Relaxed structures: amorphous SiO2/HfO2 with an oxide layer of 75% Yb and 25% Nd

Each slab has the added oxide between SiO2 below and HfO2 above. Learned potentials melted, quenched and relaxed it. DFT then relaxed only its middle, for up to 12 steps.

A slab (Hf24Nd2O108Si24Yb6), relaxed in r2SCAN:
164
Lattice="10.5 0 0 0 10.5 0 0 0 29" pbc="T T F"
O 9.89 1.242 5.12
O 2.17 0.05 5.161
O 4.675 0.869 5.186
O 7.197 1.579 5.363
O 4.207 8.718 5.523
O 5.341 3.475 5.641
Si 0.76 0.581 5.814
Si 3.661 10.243 5.791
Si 5.706 1.906 5.906
O 4.379 6.017 5.9
O 2.787 3.875 6.003
Si 8.631 1.666 6.114
Si 4.265 4.461 6.355
Si 4.683 7.5 6.513
O 0.191 9.733 6.52
O 1.183 1.843 6.739
O 8.65 3.185 6.703
O 0.354 4.46 6.671
O 6.298 7.531 6.775
Si 1.56 3.396 6.95
O 8.454 5.859 7.077
Si 9.352 4.511 7.306
O 8.646 0.603 7.356
O 3.704 10.429 7.416
O 5.608 1.663 7.523
Si 7.62 7.162 7.662
O 8.622 8.437 7.659
Si 9.533 9.768 7.663
O 3.813 7.754 7.869
O 4.452 4.374 7.98
Si 4.726 0.668 8.446
O 2.054 3.38 8.495
O 1.55 5.823 8.741
O 9.582 4.357 8.902
Si 2.754 6.933 8.946
O 10.44 9.835 9.017
O 7.371 6.872 9.231
O 3.602 1.519 9.285
O 5.712 10.482 9.489
Si 4.424 4.626 9.629
Si 0.534 4.715 9.709
O 1.962 8.126 9.778
Si 2.404 2.526 9.853
O 3.878 6.178 9.896
Si 0.455 8.749 10.108
O 9.729 7.735 10.31
O 7.664 9.223 10.325
O 0.952 3.286 10.439
O 5.793 4.344 10.427
O 3.389 3.707 10.544
Si 8.092 7.666 10.479
Si 6.406 10.037 10.896
O 0.419 5.648 11.009
O 2.068 1.393 11.175
O 9.727 1.194 11.301
O 7.663 2.93 11.472
O 0.824 9.603 11.458
Si 0.701 0.692 11.746
Si 6.176 3.559 11.84
O 5.256 9.489 11.85
O 7.542 7.16 11.856
O 7.161 0.55 11.989
Si 8.379 1.647 12.094
O 5.024 2.463 12.311
Nd 3.471 8.127 12.358
Si 0.587 5.729 12.631
Yb 2.755 2.964 12.698
O 1.384 7.156 13.033
O 1.524 4.503 13.106
O 6.399 4.476 13.112
O 9.646 6.002 13.29
O 0.863 1.009 13.351
Yb 7.011 6.335 13.628
O 4.826 6.878 13.564
O 8.807 1.781 13.676
Nd 5.265 0.666 13.86
O 3.432 9.786 13.943
O 9.554 9.829 14.213
Si 9.978 0.859 14.378
Yb 10.249 7.811 14.39
O 3.315 2.131 14.579
O 8.27 7 15.3
Yb 2.155 0.157 15.369
Yb 4.19 6.771 15.561
O 0.242 1.334 15.728
O 5.596 1.911 15.832
O 2.85 5.022 15.792
O 1.115 8.759 15.806
O 10.453 5.687 15.942
O 5.457 8.464 15.938
Hf 4.195 3.429 16.005
O 5.488 5.122 16.068
Si 9.017 6.202 16.476
Hf 1.387 4.911 17.148
O 2.517 2.944 17.28
O 8.173 5.155 17.388
O 1.949 0.006 17.537
O 9.5 7.394 17.557
O 1.692 6.877 17.723
O 4.452 10.379 17.707
O 10.424 3.5 17.785
O 4.413 6.865 17.797
Hf 0.695 8.705 17.784
Hf 5.609 8.695 17.843
Yb 5.917 1.441 17.902
O 4.97 3.472 17.941
O 9.98 10.46 17.86
Hf 0.713 1.651 17.965
Hf 5.97 5.385 18.155
O 7.053 10.026 18.327
O 6.851 7.224 18.535
O 7.758 2.005 18.719
O 2.224 4.932 19.072
Hf 8.848 3.635 19.187
Hf 8.661 0.122 19.284
Hf 3.405 3.303 19.296
Hf 8.617 6.796 19.345
Hf 3.076 6.86 19.295
Hf 3.22 10.408 19.283
O 2.007 8.713 19.375
O 2.106 1.69 19.472
O 7.336 4.931 19.611
O 9.983 1.752 19.736
O 4.539 8.684 19.728
O 9.585 8.673 19.732
O 4.661 1.602 19.75
O 4.617 5.242 19.769
O 9.932 5.313 19.765
O 3.453 3.443 21.389
O 8.704 3.437 21.385
O 8.698 6.947 21.386
O 3.446 6.952 21.393
O 8.694 10.447 21.384
O 3.444 10.45 21.39
O 0.732 3.444 21.578
O 5.981 3.445 21.577
O 0.724 6.947 21.585
O 5.973 6.948 21.587
O 0.722 10.448 21.584
O 5.972 10.446 21.586
Hf 4.86 1.697 21.873
Hf 10.11 1.696 21.87
Hf 4.864 5.194 21.874
Hf 10.115 5.192 21.869
Hf 4.857 8.698 21.878
Hf 10.109 8.697 21.87
Hf 2.197 3.444 22.972
Hf 7.448 3.442 22.969
Hf 2.195 6.947 22.975
Hf 7.448 6.945 22.971
Hf 2.193 10.448 22.974
Hf 7.445 10.445 22.971
O 3.488 1.697 23.347
O 8.738 1.692 23.343
O 3.492 5.196 23.343
O 8.743 5.191 23.337
O 8.739 8.697 23.341
O 1.046 1.7 23.399
O 6.298 1.698 23.398
O 1.051 5.194 23.398
O 6.304 5.193 23.398
O 1.046 8.697 23.398
O 3.487 8.702 23.351
O 6.299 8.696 23.401

A slab (Hf24Nd2O108Si24Yb6), relaxed in r2SCAN:
164
Lattice="10.5 0 0 0 10.5 0 0 0 29" pbc="T T F"
O 2.688 8.373 5.08
O 5.634 8.903 5.119
O 8.114 7.74 5.177
O 8.917 5.226 5.412
O 0.233 7.231 5.401
O 9.83 2.774 5.624
O 2.514 5.866 5.75
O 7.098 3.295 5.828
Si 9.237 6.753 5.84
Si 4.132 8.754 5.782
O 1.936 1.716 5.9
Si 1.753 7.309 5.927
Si 7.04 8.724 5.924
O 4.581 2.198 6.089
Si 8.638 3.799 6.125
O 4.945 4.82 6.07
O 7.721 10.191 6.143
O 3.812 10.216 6.389
O 10.269 0.332 6.496
Si 0.407 1.832 6.451
Si 5.612 3.394 6.493
Si 3.354 1.25 6.601
Si 3.883 5.871 6.645
O 4.424 7.41 6.67
Si 8.854 0.055 7.255
O 6.888 8.104 7.445
O 9.16 6.843 7.463
O 1.863 7.658 7.547
O 8.757 3.938 7.752
O 0.353 2.418 7.99
O 8.46 1.379 8.105
O 5.71 3.415 8.098
O 3.043 1.366 8.169
O 3.432 5.638 8.2
Si 8.254 7.881 8.317
O 9.001 9.326 8.3
Si 9.342 2.672 8.583
Si 2.546 6.866 8.825
O 5.568 1.111 9.287
Si 3.887 1.168 9.54
Si 5.589 2.763 9.556
O 3.472 7.899 9.644
O 1.385 6.242 9.786
O 7.871 7.584 9.812
O 4.054 2.693 10.171
O 9.411 2.712 10.158
O 3.366 10.427 10.389
O 6.729 3.259 10.534
O 5.691 9.198 10.474
Si 4.125 8.971 10.671
Nd 7.656 9.968 10.868
Si 0.657 5.93 11.232
O 9.563 6.339 11.153
Si 8.049 6.824 11.279
O 0.588 4.298 11.47
O 6.973 5.659 11.502
Si 9.903 3.218 11.649
Si 7.025 4.083 11.947
O 10.176 9.745 12.085
O 7.669 8.085 12.201
O 3.81 8.545 12.187
O 8.583 3.834 12.314
O 10.296 1.88 12.443
O 1.294 6.779 12.4
Si 9.776 0.471 13.074
O 6.056 3.58 13.071
O 8.09 0.331 13.155
Yb 0.699 8.398 13.507
Si 4.067 9.067 13.714
O 5.336 10.118 13.783
Yb 7.342 8.892 14.181
O 2.579 9.577 14.187
O 9.337 7.939 14.358
O 10.406 0.206 14.547
Nd 5.841 1.874 14.534
O 4.558 7.809 14.638
O 9.052 2.869 15.293
O 3.977 2.368 15.696
O 1.533 6.842 15.866
Yb 1.862 0.044 16.066
O 2.006 4.131 16.095
O 7.276 4.815 16.138
Hf 3.525 7.145 16.243
O 7.646 8.851 16.215
Yb 9.189 0.985 16.283
O 7.006 1.487 16.342
Si 8.667 4.005 16.334
Yb 9.4 7.59 16.401
Si 3.494 3.673 16.489
O 4.405 5.061 16.483
O 9.756 5.241 16.459
O 2.991 8.905 16.906
O 0.274 9.289 16.875
O 0.647 1.58 16.979
Hf 1.068 5.377 17.296
O 5.152 7.239 17.6
Hf 6.185 5.473 17.677
O 8.546 3.21 17.849
O 5.382 0.146 18.089
O 3.239 3.269 18.1
O 8.23 0.175 18.185
O 5.853 3.535 18.249
O 2.607 6.693 18.208
O 7.805 6.917 18.166
Yb 6.603 8.869 18.183
O 0.052 6.937 18.338
O 2.349 0.197 18.419
Hf 6.672 1.703 18.358
Hf 1.516 8.542 18.407
Hf 1.551 2.109 18.669
O 0.544 4.004 18.8
O 5.418 5.49 19.626
Hf 4.083 0.035 19.665
Hf 9.322 3.44 19.728
Hf 4.036 6.975 19.74
Hf 9.092 7.149 19.718
O 10.461 8.966 19.706
Hf 9.293 0.023 19.836
O 10.487 1.655 19.826
Hf 4.362 3.613 19.811
O 5.122 8.742 19.814
O 5.264 1.748 19.954
O 2.655 8.669 20.139
O 7.969 1.865 20.161
O 8.49 5.242 20.178
O 7.956 8.804 20.172
O 2.802 1.904 20.274
O 2.987 5.199 20.308
O 3.975 0.02 21.861
O 9.224 0.022 21.86
O 3.97 3.53 21.859
O 9.221 3.522 21.861
O 3.976 7.022 21.859
O 9.225 7.025 21.858
O 1.448 0.024 22.056
O 6.698 0.023 22.052
O 1.445 3.523 22.056
O 6.695 3.524 22.055
O 1.451 7.026 22.05
O 6.7 7.025 22.058
Hf 2.561 1.774 22.345
Hf 7.812 1.774 22.345
Hf 2.563 5.275 22.343
Hf 7.812 5.274 22.344
Hf 2.567 8.775 22.345
Hf 7.816 8.774 22.346
Hf 5.232 0.022 23.443
Hf 10.479 0.021 23.444
Hf 5.224 3.524 23.442
Hf 10.475 3.522 23.445
Hf 5.229 7.024 23.444
Hf 10.482 7.024 23.44
O 3.935 1.78 23.814
O 9.184 1.775 23.817
O 3.932 5.277 23.819
O 9.185 5.277 23.815
O 3.94 8.773 23.819
O 9.191 8.775 23.818
O 1.125 1.773 23.872
O 6.375 1.772 23.868
O 1.125 5.274 23.866
O 6.374 5.273 23.869
O 1.131 8.772 23.867
O 6.381 8.775 23.87

A slab (Hf24Nd2O108Si24Yb6), relaxed in r2SCAN:
164
Lattice="10.5 0 0 0 10.5 0 0 0 29" pbc="T T F"
O 8.064 9.692 5.08
O 6.904 7.275 5.322
O 8.141 2.042 5.521
O 1.685 6.778 5.591
O 9.667 7.594 5.596
O 1.143 9.414 5.585
O 4.306 6.373 5.718
Si 8.178 8.204 5.785
O 1.596 1.596 5.899
O 2.412 4.269 5.959
Si 8.206 0.493 6.075
Si 0.683 7.931 6.119
Si 2.838 5.842 6.245
O 10.346 3.455 6.274
Si 5.647 7.048 6.374
Si 0.858 0.258 6.467
Si 1.409 3.101 6.532
O 9.749 0.4 6.589
Si 8.802 3.103 6.598
O 8.108 4.556 6.773
O 5.395 8.51 7.103
O 6.993 0.261 7.17
O 7.948 8.412 7.406
O 6.148 6.028 7.522
O 0.767 7.976 7.749
O 2.857 6.079 7.839
Si 6.639 9.309 7.838
O 8.52 2.298 7.995
O 1.36 10.481 7.99
O 1.627 2.932 8.119
Si 7.375 5.182 8.09
Si 0.899 9.18 8.84
O 6.852 3.969 9.024
O 8.294 6.128 9.043
O 6.169 9.531 9.323
Si 8.23 3.018 9.389
Si 3.034 5.76 9.429
Si 0.9 3.604 9.48
O 9.729 3.716 9.603
O 1.545 5.083 9.715
O 10.053 9.184 9.806
O 2.038 8.946 9.967
O 4.107 4.699 10.119
O 3.636 7.109 10.054
O 7.829 1.921 10.479
Si 7.784 6.576 10.5
O 6.161 6.375 10.637
Yb 5.114 8.402 10.627
O 1.281 2.65 10.736
O 7.898 8.185 10.74
Si 9.278 8.976 11.217
Si 5.174 5.124 11.293
Si 2.099 8.613 11.564
Si 7.622 0.971 11.721
O 8.583 5.823 11.67
O 6.039 3.909 11.84
O 8.915 10.457 11.849
O 6.215 0.088 11.982
O 1.65 7.077 12.028
O 3.617 8.886 12.147
O 1.025 9.624 12.202
Si 1.246 2.928 12.332
O 9.579 8.06 12.548
O 1.788 4.447 12.57
O 4.683 5.857 12.691
O 10.26 2.587 12.975
O 2.067 1.757 13.101
Si 1.398 5.913 13.141
Si 9.007 6.603 13.057
O 7.442 1.73 13.161
Yb 0.334 0.464 13.53
Si 6.105 0.771 13.548
O 10.305 5.737 13.599
O 4.96 1.845 13.85
Yb 5.791 3.896 13.923
O 7.837 6.649 14.109
Nd 4.141 7.615 14.116
O 2.209 6.369 14.468
O 6.365 10.138 14.649
Yb 9.734 3.523 14.888
O 1.487 0.003 15.199
Nd 3.057 2.144 15.2
O 7.584 4.074 15.168
O 1.293 3.654 15.278
O 4.144 4.21 15.321
O 8.672 1.463 15.552
O 5.586 7.385 15.77
Yb 7.448 6.163 16.166
O 3.216 8.626 16.17
Yb 2.486 5.164 16.266
Hf 7.565 10.413 16.329
Si 2.202 9.866 16.506
O 5.972 1.704 16.639
O 8.816 8.939 16.57
O 9.499 6.331 16.785
O 3.225 0.551 17.028
Hf 7.673 2.757 16.991
O 9.493 3.577 17.162
Hf 4.798 8.08 17.53
O 6.728 4.38 17.552
O 1.1 9.539 17.687
O 3.799 6.263 17.774
O 5.971 9.802 17.825
O 1.707 3.864 17.904
Hf 9.995 7.986 17.938
O 1.191 6.585 17.961
O 8.014 0.923 18.105
O 6.353 6.836 18.082
Hf 4.829 1.201 18.291
Hf 10.427 4.949 18.265
O 4.266 3.137 18.386
Hf 5.119 4.939 18.613
O 3.408 8.514 19.098
O 9.229 6.252 19.233
O 8.63 8.7 19.248
O 3.277 1.173 19.593
Hf 2.444 3.23 19.646
Hf 2.402 6.792 19.598
Hf 7.275 10.177 19.622
Hf 1.859 10.254 19.659
Hf 7.461 6.904 19.765
O 5.979 1.19 19.95
O 3.466 5.021 19.955
O 0.853 1.409 20.061
O 0.876 4.822 20.089
O 0.934 8.373 20.056
O 6.262 5.23 20.153
O 6.207 8.512 20.159
O 2.085 3.211 21.741
O 7.341 3.208 21.749
O 2.09 6.707 21.741
O 7.34 6.701 21.746
O 2.085 10.205 21.74
O 7.335 10.211 21.748
O 4.811 3.207 21.934
O 10.061 3.211 21.945
O 4.813 6.707 21.942
O 10.062 6.711 21.938
O 4.809 10.21 21.943
O 10.055 10.208 21.933
Hf 0.671 1.457 22.221
Hf 5.926 1.46 22.232
Hf 0.676 4.962 22.226
Hf 5.928 4.957 22.229
Hf 0.675 8.461 22.223
Hf 5.923 8.459 22.229
Hf 3.337 3.207 23.325
Hf 8.589 3.208 23.336
Hf 3.337 6.706 23.329
Hf 8.591 6.708 23.331
Hf 3.334 10.207 23.328
Hf 8.589 10.207 23.329
O 2.038 1.457 23.694
O 7.291 1.462 23.708
O 9.733 1.453 23.749
O 2.04 4.963 23.703
O 4.482 4.953 23.748
O 7.292 4.957 23.707
O 2.042 8.46 23.698
O 7.294 8.457 23.699
O 4.48 1.462 23.753
O 9.735 4.963 23.754
O 4.483 8.457 23.753
O 9.736 8.46 23.751

A slab (Hf24Nd2O108Si24Yb6), relaxed in r2SCAN:
164
Lattice="10.5 0 0 0 10.5 0 0 0 29" pbc="T T F"
O 3.106 8.949 5.214
O 0.48 10.253 5.243
O 5.95 8.423 5.365
O 4.925 0.256 5.694
O 8.492 9.428 5.801
O 8.967 1.576 5.943
Si 4.584 9.181 5.891
Si 1.683 9.349 5.937
O 7.892 6.78 6.04
Si 9.61 0.079 6.121
Si 7.364 8.308 6.209
O 0.907 7.991 6.33
O 6.48 2.259 6.457
O 8.209 4.13 6.633
O 10.202 5.732 6.752
Si 5.309 1.259 6.898
Si 8.014 2.541 6.865
Si 8.597 5.654 6.984
O 2.145 10.183 7.249
O 3.987 2.076 7.267
Si 0.682 6.831 7.408
O 4.511 8.769 7.486
O 10.131 0.107 7.679
O 2.105 6.207 7.78
O 7.072 8.589 7.792
Si 1.116 0.447 8.242
O 5.833 0.377 8.161
O 1.533 2.036 8.227
O 8.243 2.182 8.437
Si 5.747 9.278 8.431
Si 3.064 2.583 8.465
O 3.358 4.165 8.533
O 8.265 6.064 8.534
O 0.012 7.313 8.813
Si 2.675 5.5 9.1
Si 9.168 6.785 9.65
O 0.985 10.36 9.744
Si 8.323 1.498 9.912
O 3.557 1.988 9.89
O 3.767 6.497 9.851
O 8.691 10.363 9.889
O 5.713 8.901 9.977
O 1.56 5.114 10.19
O 8.178 7.843 10.398
Si 10.142 0.042 10.642
O 9.817 1.726 10.765
O 9.505 5.731 10.826
O 7.139 1.78 10.914
Si 6.717 8.137 10.998
Si 4.23 6.695 11.405
O 5.903 6.728 11.428
Si 3.325 1.606 11.464
O 3.2 0.024 11.579
Si 1.668 5.782 11.669
O 1.435 7.337 11.722
O 2.107 2.537 12.08
O 3.287 5.477 12.121
O 10.454 9.939 12.089
O 4.578 2.101 12.443
O 3.99 7.968 12.374
O 6.744 9.036 12.364
Si 9.6 5.692 12.45
Yb 6.436 1.057 12.724
O 0.618 4.995 12.664
Yb 2.088 9.158 12.671
O 8.546 4.602 13.021
Nd 0.143 1.938 13.108
O 9.328 7.08 13.13
O 8.523 0.445 13.721
O 1.705 0.5 13.796
Nd 3.406 3.68 13.807
Hf 5.616 7.929 13.816
O 7.061 2.74 14.022
Yb 9.127 8.85 14.074
O 5.279 6.062 14.213
Si 7.946 4.054 14.414
O 1.047 8.769 14.842
O 4.411 9.111 14.852
O 6.139 0.575 15.023
O 7.179 8.339 14.976
O 9.185 3.192 15.112
Hf 8.066 1.424 15.389
O 1.934 2.603 15.382
O 4.715 3.373 15.634
O 0.498 4.913 15.58
O 7.279 4.934 15.565
O 3.178 5.569 15.646
Hf 1.656 0.484 15.719
O 10.226 1.146 15.738
Si 4.967 10.301 15.832
Hf 5.323 5.234 16.039
O 3.66 0.678 16.239
O 9.495 8.309 16.242
Si 0.598 8.299 16.34
Si 1.764 5.479 16.384
Hf 0.265 3.142 16.592
O 1.308 6.96 17.035
Yb 7.343 8.204 17.14
O 1.276 9.52 17.226
O 5.58 9.717 17.245
O 7.877 1.253 17.303
Yb 3.494 2.731 17.261
O 5.702 6.761 17.283
O 1.857 4.386 17.613
O 1.503 1.555 17.758
O 9.553 3.577 18.097
O 4.911 4.385 18.163
O 8.431 6.679 18.405
O 8.476 9.502 18.622
O 4.743 1.767 18.724
O 3.674 8.092 19.012
Hf 1.361 10.463 19.06
Hf 8.315 1.061 19.168
Hf 5.078 6.63 19.219
Hf 5.003 9.822 19.197
Hf 8.601 4.81 19.252
Yb 1.76 6.775 19.362
O 6.287 8.255 19.432
O 7.413 2.99 19.457
O 0.433 8.52 19.496
Hf 5.498 3.254 19.701
Hf 9.033 8.027 19.729
O 3.171 0.037 19.903
O 10.205 0.628 19.899
O 6.658 0.355 19.993
O 6.667 5.369 19.983
O 3.42 5.625 19.999
O 10.241 5.759 19.976
O 1.55 1.736 21.562
O 5.052 1.736 21.566
O 8.552 1.737 21.566
O 1.553 6.988 21.571
O 5.052 6.983 21.569
O 8.555 6.988 21.568
O 1.555 4.46 21.761
O 5.054 4.457 21.762
O 8.555 4.46 21.766
O 1.555 9.709 21.764
O 5.055 9.707 21.76
O 8.553 9.709 21.762
Hf 3.306 0.321 22.046
Hf 6.805 0.323 22.049
Hf 10.303 0.323 22.047
Hf 3.305 5.574 22.051
Hf 6.805 5.572 22.05
Hf 10.304 5.575 22.053
Hf 1.554 2.985 23.148
Hf 5.053 2.985 23.152
Hf 8.554 2.985 23.152
Hf 1.553 8.238 23.156
Hf 5.054 8.236 23.152
Hf 8.553 8.237 23.153
O 3.304 1.689 23.517
O 6.805 1.689 23.523
O 10.304 1.69 23.519
O 3.305 6.94 23.524
O 6.804 6.94 23.522
O 10.303 6.942 23.527
O 3.304 4.131 23.576
O 6.803 4.131 23.578
O 10.307 4.13 23.576
O 3.305 9.382 23.576
O 6.802 9.382 23.577
O 10.303 9.384 23.576

A slab (Hf24Nd2O108Si24Yb6), relaxed in r2SCAN:
164
Lattice="10.5 0 0 0 10.5 0 0 0 29" pbc="T T F"
O 5.563 3.87 5.142
O 8.309 4.967 5.156
O 2.836 3.386 5.376
O 0.028 6.51 5.416
O 0.514 9.245 5.531
O 0.252 3.848 5.639
O 1.137 1.319 5.834
Si 7.028 4.199 5.844
Si 9.777 5.136 5.878
O 6.629 0.207 6.036
Si 4.324 3.213 6.018
O 9.182 0.542 6.055
O 4.456 1.588 6.147
O 7.637 2.713 6.052
Si 1.472 2.885 6.113
Si 0.607 7.782 6.246
O 4.326 9.26 6.195
Si 0.201 0.11 6.367
Si 5.103 0.162 6.588
Si 7.81 1.194 6.552
O 2.194 7.564 6.564
O 6.644 5.121 7.139
Si 3.623 8.075 7.135
O 4.559 6.758 7.348
O 4.365 4.037 7.441
O 9.522 5.233 7.465
O 10.154 7.907 7.569
O 1.792 2.909 7.704
Si 5.218 5.362 7.907
O 0.399 10.289 7.988
O 5.194 0.178 8.196
O 7.838 1.337 8.154
O 3.38 8.829 8.56
Si 10.381 8.952 8.801
Si 9.82 4.906 8.986
Si 1.243 3.512 9.146
O 10.088 3.27 9.188
O 0.947 5.197 9.198
Si 4.303 9.905 9.334
O 5.709 5.372 9.465
O 8.913 9.222 9.479
Si 7.59 1.799 9.665
O 7.465 3.388 9.822
O 8.598 5.613 9.81
O 0.871 8.545 10.015
O 3.654 0.697 10.096
O 6.138 1.336 10.163
Si 7.157 4.916 10.183
O 2.063 3.199 10.486
O 5.005 9.046 10.545
O 8.605 1.025 10.677
Si 8.613 9.906 10.933
Si 4.784 1.432 10.993
O 1.248 0.397 11.202
Si 0.817 9.407 11.428
O 4.599 2.833 11.706
Yb 3.328 4.515 11.745
O 6.841 5.245 11.716
O 7.258 9.455 11.651
O 9.758 9.374 11.938
Si 5.691 9.462 11.974
O 3.176 6.574 12.172
O 5.087 0.465 12.31
Yb 1.065 2.051 12.414
O 9.966 3.665 12.418
O 1.662 8.662 12.578
O 0.461 6.347 13.008
Si 1.924 7.144 13.015
O 1.841 4.172 13.17
Si 0.317 4.706 13.316
Si 6.475 4.891 13.261
O 5.446 8.627 13.323
O 4.83 4.794 13.45
O 6.954 3.402 13.632
O 2.847 1.748 13.767
O 10.224 1.256 13.896
Yb 5.123 2.165 13.921
O 6.905 6.11 14.213
Yb 4.685 6.881 14.175
Yb 8.838 2.742 14.367
O 2.543 7.106 14.524
O 6.479 0.867 14.663
O 10.006 4.626 14.735
Nd 9.269 6.865 15.139
Si 2.628 1.521 15.362
Yb 6.171 9.546 15.478
O 2.26 10.424 15.523
O 0.43 8.416 15.629
Nd 10.334 0.196 15.93
O 4.489 8.21 15.9
O 7.837 8.409 15.863
O 4.045 2.142 15.978
O 1.362 2.251 16.096
Hf 2.33 8.399 16.121
O 8.63 2.014 16.367
O 9.201 6.488 17.375
O 6.24 4.166 17.63
O 2.844 7.013 17.58
O 2.716 4.29 17.7
O 6.207 9.478 17.72
O 9.371 9.462 17.706
O 6.173 6.904 17.798
O 2.989 9.503 17.751
Hf 4.441 3.089 17.904
Hf 7.846 2.846 18.015
Hf 1.154 2.983 18.036
O 9.765 3.795 17.984
Hf 7.945 7.985 17.951
Hf 4.53 8.071 18.145
O 5.89 1.748 18.329
O 0.615 1.057 18.444
O 2.995 1.894 18.708
O 8.189 1.282 19.226
Hf 9.667 5.481 19.217
Hf 2.54 0.056 19.299
Hf 6.386 0.142 19.34
Hf 6.223 5.493 19.303
Hf 2.591 5.669 19.253
O 0.829 6.509 19.349
Hf 9.72 10.42 19.346
O 7.981 6.622 19.562
O 4.415 6.685 19.596
O 4.543 4.098 19.702
O 7.862 4.085 19.74
O 4.5 9.605 19.743
O 1.093 4.011 19.797
O 7.91 9.278 19.78
O 0.956 9.447 19.854
O 2.705 0.04 21.417
O 6.21 0.037 21.416
O 9.708 0.041 21.417
O 2.714 5.29 21.43
O 6.213 5.289 21.43
O 9.716 5.294 21.436
O 2.709 2.763 21.622
O 6.212 2.762 21.619
O 9.711 2.767 21.625
O 2.713 8.01 21.614
O 6.212 8.008 21.615
O 9.712 8.013 21.622
Hf 0.962 3.881 21.918
Hf 4.461 3.878 21.91
Hf 7.961 3.88 21.916
Hf 0.963 9.128 21.898
Hf 4.462 9.127 21.896
Hf 7.961 9.126 21.901
Hf 2.708 1.288 23.005
Hf 6.21 1.288 23.003
Hf 9.709 1.288 23.006
Hf 2.715 6.544 23.012
Hf 6.212 6.542 23.013
Hf 9.714 6.545 23.019
O 0.959 2.435 23.439
O 4.459 2.436 23.434
O 7.958 2.435 23.438
O 0.97 5.247 23.393
O 4.465 5.247 23.385
O 7.962 5.247 23.39
O 0.966 7.691 23.432
O 4.463 7.692 23.433
O 7.961 7.69 23.434
O 0.957 10.493 23.374
O 4.46 10.495 23.368
O 7.958 10.494 23.373

A slab (Hf24Nd2O108Si24Yb6), relaxed in r2SCAN:
164
Lattice="10.5 0 0 0 10.5 0 0 0 29" pbc="T T F"
O 8.124 0.929 5.307
O 9.106 3.44 5.507
O 7.974 6.078 5.451
O 7.489 8.835 5.524
O 5.513 0.102 5.62
O 0.269 1.223 5.579
Si 9.298 1.867 5.945
Si 7.098 10.354 5.968
O 2.879 0.58 6.119
O 4.642 2.486 6.212
Si 8.251 4.642 6.229
O 5.643 7.14 6.244
Si 7.268 7.373 6.204
O 6.774 4.021 6.429
O 1.047 9.253 6.383
Si 1.318 0.357 6.499
Si 4.408 0.924 6.503
O 4.247 4.987 6.466
O 2.831 7.26 6.563
Si 5.257 3.793 6.898
Si 4.265 6.544 6.886
Si 1.547 7.996 7.29
O 7.22 0.104 7.58
O 9.171 1.807 7.565
O 9.016 5.047 7.619
O 0.276 7.023 7.572
O 8.074 7.434 7.638
O 1.049 0.831 8.036
O 4.71 0.629 8.093
Si 9.333 6.546 8.192
O 5.75 8.758 8.397
O 5.366 3.629 8.511
O 4.401 6.579 8.508
Si 6.03 10.327 8.634
Si 10.263 1.562 8.717
O 2.059 8.61 8.697
O 2.837 3.448 9.07
O 0.266 2.929 9.386
Si 5.241 7.621 9.438
Si 4.267 3.944 9.691
O 9.131 6.463 9.775
O 6.416 0.499 10.014
O 9.613 0.678 9.98
Si 1.6 3.317 10.191
O 6.535 7.117 10.289
Si 2.566 8.555 10.252
O 4.205 8.361 10.408
O 3.886 5.332 10.498
O 1.321 4.79 10.796
Si 7.869 6.312 10.77
O 5.021 3.21 10.968
O 7.333 4.798 11.007
O 1.999 7.236 11.007
O 2.241 9.922 10.957
Si 2.519 5.742 11.345
O 2.088 2.356 11.393
Si 6.593 0.895 11.548
Si 9.479 0.489 11.602
Si 6.337 3.78 11.789
O 7.115 2.366 11.938
O 7.878 10.484 12.045
O 8.521 6.955 12.104
Yb 3.107 0.752 12.194
O 10.22 9.653 12.179
O 5.302 0.365 12.352
O 9.912 1.748 12.483
O 2.817 5.444 12.883
O 5.926 4.423 13.214
Si 8.955 7.1 13.651
Yb 6.421 9.327 13.669
Si 0.172 9.568 13.742
O 4.392 8.755 13.769
O 1.632 10.331 13.897
O 3.251 2.028 14.12
O 10.328 7.942 14.054
Nd 0.731 2.152 14.237
Yb 3.721 4.267 14.274
O 7.603 7.678 14.337
O 9.093 5.63 14.363
O 9.701 10.442 14.745
Yb 6.843 5.382 14.928
O 4.729 6.189 14.938
O 6.309 0.458 14.979
Si 4.295 7.747 15.068
O 1.775 4.154 15.256
Nd 4.017 0.265 15.404
Yb 8.159 1.026 15.711
O 9.529 2.822 15.735
Yb 0.188 5.406 15.789
O 2.862 8.163 15.756
O 6.026 3.73 15.876
O 5.574 8.465 15.864
O 4.034 1.89 17.319
O 8.415 4.883 17.283
O 0.5 7.051 17.282
O 8.041 10.031 17.391
O 0.813 1.897 17.495
O 7.629 2.148 17.567
O 0.701 4.427 17.638
O 4.022 4.417 17.632
O 7.716 7.419 17.561
O 0.706 9.595 17.606
O 4.063 9.757 17.579
Hf 5.702 3.128 17.695
O 4.211 7.227 17.723
Hf 9.485 3.131 17.763
Hf 2.414 8.324 17.752
Hf 2.385 3.145 17.927
Hf 5.895 8.327 17.87
Hf 9.456 8.459 17.916
Hf 7.794 5.812 18.996
Hf 0.729 0.52 19.056
Hf 4.141 0.536 19.099
Hf 7.683 0.635 19.079
Hf 0.631 5.796 19.133
Hf 4.201 5.783 19.094
O 5.847 1.62 19.189
O 9.474 1.641 19.229
O 2.334 6.878 19.201
O 6.071 4.368 19.311
O 6.005 6.842 19.297
O 2.471 1.692 19.363
O 9.479 6.989 19.352
O 6.023 9.634 19.445
O 2.445 9.619 19.517
O 9.438 9.638 19.54
O 2.392 4.367 19.566
O 9.444 4.389 19.556
O 0.711 0.265 21.174
O 4.211 0.272 21.171
O 7.711 0.272 21.173
O 0.715 5.515 21.178
O 4.211 5.523 21.175
O 7.71 5.524 21.178
O 0.713 2.989 21.368
O 4.212 2.997 21.371
O 7.715 2.998 21.366
O 0.711 8.239 21.359
O 4.212 8.245 21.373
O 7.711 8.246 21.371
Hf 2.462 4.11 21.661
Hf 5.963 4.114 21.656
Hf 9.465 4.112 21.66
Hf 2.46 9.359 21.652
Hf 5.961 9.362 21.658
Hf 9.462 9.361 21.654
Hf 0.711 1.521 22.759
Hf 4.21 1.524 22.757
Hf 7.712 1.528 22.755
Hf 0.712 6.776 22.757
Hf 4.211 6.774 22.762
Hf 7.711 6.777 22.762
O 2.46 0.229 23.124
O 5.958 0.234 23.128
O 9.46 0.231 23.126
O 2.464 5.482 23.132
O 5.96 5.483 23.13
O 9.462 5.484 23.131
O 2.459 2.671 23.189
O 5.964 2.674 23.181
O 9.462 2.673 23.186
O 2.456 7.924 23.183
O 5.962 7.925 23.19
O 9.465 7.926 23.182
